Relaxed surfaces of Th2OsGe (P21/m)

Miller indices refer to the conventional cell with roughly a = 6.0 Å, b = 4.2 Å, c = 8.5 Å, beta = 109.9°. A slab's termination, or an adsorbate's site, needn't be the most stable one. Unless it was free, the lattice is the bulk crystal's, which may come from another functional.

A (10-1) slab (4 Ge, 4 Os and 8 Th atoms), relaxed in RPBE:
16
Lattice="4.2092 0 0 0 8.5937 0 0 0 24.3933" pbc="T T F"
Th 3.157 2.883 7.834
Th 3.157 7.721 7.96
Ge 1.052 5.3 8.329
Os 1.052 1.039 8.567
Os 3.157 5.379 10.256
Ge 3.157 1.084 10.362
Th 1.052 3.434 10.847
Th 1.052 7.307 10.987
Th 3.157 5.472 13.406
Th 3.157 0.752 13.546
Ge 1.052 3.101 14.032
Os 1.052 7.4 14.137
Os 3.157 3.146 15.826
Ge 3.157 7.479 16.064
Th 1.052 5.058 16.433
Th 1.052 1.302 16.559

A (10-1) slab with O added as an adsorbate (8 Ge, 1 O, 8 Os and 16 Th atoms), relaxed in RPBE with the first 16 atoms held:
33
Lattice="8.4184 0 0 0 8.5937 0 0 0 24.3933" pbc="T T F"
Th 3.157 2.883 6.584
Th 7.366 2.883 6.584
Th 3.157 7.721 6.71
Th 7.366 7.721 6.71
Ge 1.052 5.3 7.079
Ge 5.261 5.3 7.079
Os 1.052 1.039 7.317
Os 5.261 1.039 7.317
Os 3.157 5.379 9.006
Os 7.366 5.379 9.006
Ge 3.157 1.084 9.112
Ge 7.366 1.084 9.112
Th 1.052 3.434 9.597
Th 5.261 3.434 9.597
Th 1.052 7.307 9.737
Th 5.261 7.307 9.737
Th 7.381 5.449 12.138
Th 3.149 5.452 12.167
Th 3.14 0.708 12.304
Th 7.385 0.71 12.276
Ge 5.146 3.057 12.733
Ge 1.158 3.078 12.794
Os 1.061 7.367 12.859
Os 5.263 7.373 12.926
Os 7.367 3.093 14.206
Os 3.321 3.105 14.635
Ge 3.114 7.445 14.841
Ge 7.388 7.431 14.805
Th 5.306 5.024 15.11
Th 5.312 1.233 15.237
Th 1.001 4.999 15.285
Th 0.994 1.283 15.397
O 1.81 3.164 16.27

A (10-1) slab with O added as an adsorbate (8 Ge, 1 O, 8 Os and 16 Th atoms), relaxed in RPBE with the first 16 atoms held:
33
Lattice="8.4184 0 0 0 8.5937 0 0 0 24.3933" pbc="T T F"
Th 3.157 2.883 6.584
Th 7.366 2.883 6.584
Th 3.157 7.721 6.71
Th 7.366 7.721 6.71
Ge 1.052 5.3 7.079
Ge 5.261 5.3 7.079
Os 1.052 1.039 7.317
Os 5.261 1.039 7.317
Os 3.157 5.379 9.006
Os 7.366 5.379 9.006
Ge 3.157 1.084 9.112
Ge 7.366 1.084 9.112
Th 1.052 3.434 9.597
Th 5.261 3.434 9.597
Th 1.052 7.307 9.737
Th 5.261 7.307 9.737
Th 3.129 5.442 12.175
Th 7.393 5.442 12.176
Th 3.097 0.681 12.334
Th 7.426 0.68 12.335
Ge 5.265 3.016 12.612
Ge 1.05 3.092 12.826
Os 1.052 7.335 12.82
Os 5.261 7.348 12.994
Os 3.245 3.031 14.214
Os 7.28 3.027 14.229
Ge 3.044 7.38 14.873
Ge 7.474 7.378 14.872
Th 5.258 4.991 15.071
Th 5.26 1.126 15.213
Th 1.051 4.832 15.524
Th 1.048 1.405 15.633
O 1.06 3.16 16.893

A (10-1) slab (8 Ge, 8 Os and 16 Th atoms), relaxed in RPBE with the first 16 atoms held:
32
Lattice="8.4184 0 0 0 8.5937 0 0 0 24.3933" pbc="T T F"
Th 3.157 2.883 6.584
Th 7.366 2.883 6.584
Th 3.157 7.721 6.71
Th 7.366 7.721 6.71
Ge 1.052 5.3 7.079
Ge 5.261 5.3 7.079
Os 1.052 1.039 7.317
Os 5.261 1.039 7.317
Os 3.157 5.379 9.006
Os 7.366 5.379 9.006
Ge 3.157 1.084 9.112
Ge 7.366 1.084 9.112
Th 1.052 3.434 9.597
Th 5.261 3.434 9.597
Th 1.052 7.307 9.737
Th 5.261 7.307 9.737
Th 3.157 5.451 12.157
Th 7.366 5.451 12.157
Th 3.157 0.724 12.3
Th 7.366 0.724 12.3
Ge 1.052 3.071 12.778
Ge 5.262 3.069 12.778
Os 1.052 7.375 12.89
Os 5.262 7.375 12.891
Os 3.156 3.117 14.578
Os 7.368 3.117 14.579
Ge 3.156 7.454 14.823
Ge 7.367 7.454 14.823
Th 1.052 5.025 15.184
Th 5.262 5.024 15.181
Th 1.052 1.275 15.319
Th 5.261 1.272 15.318
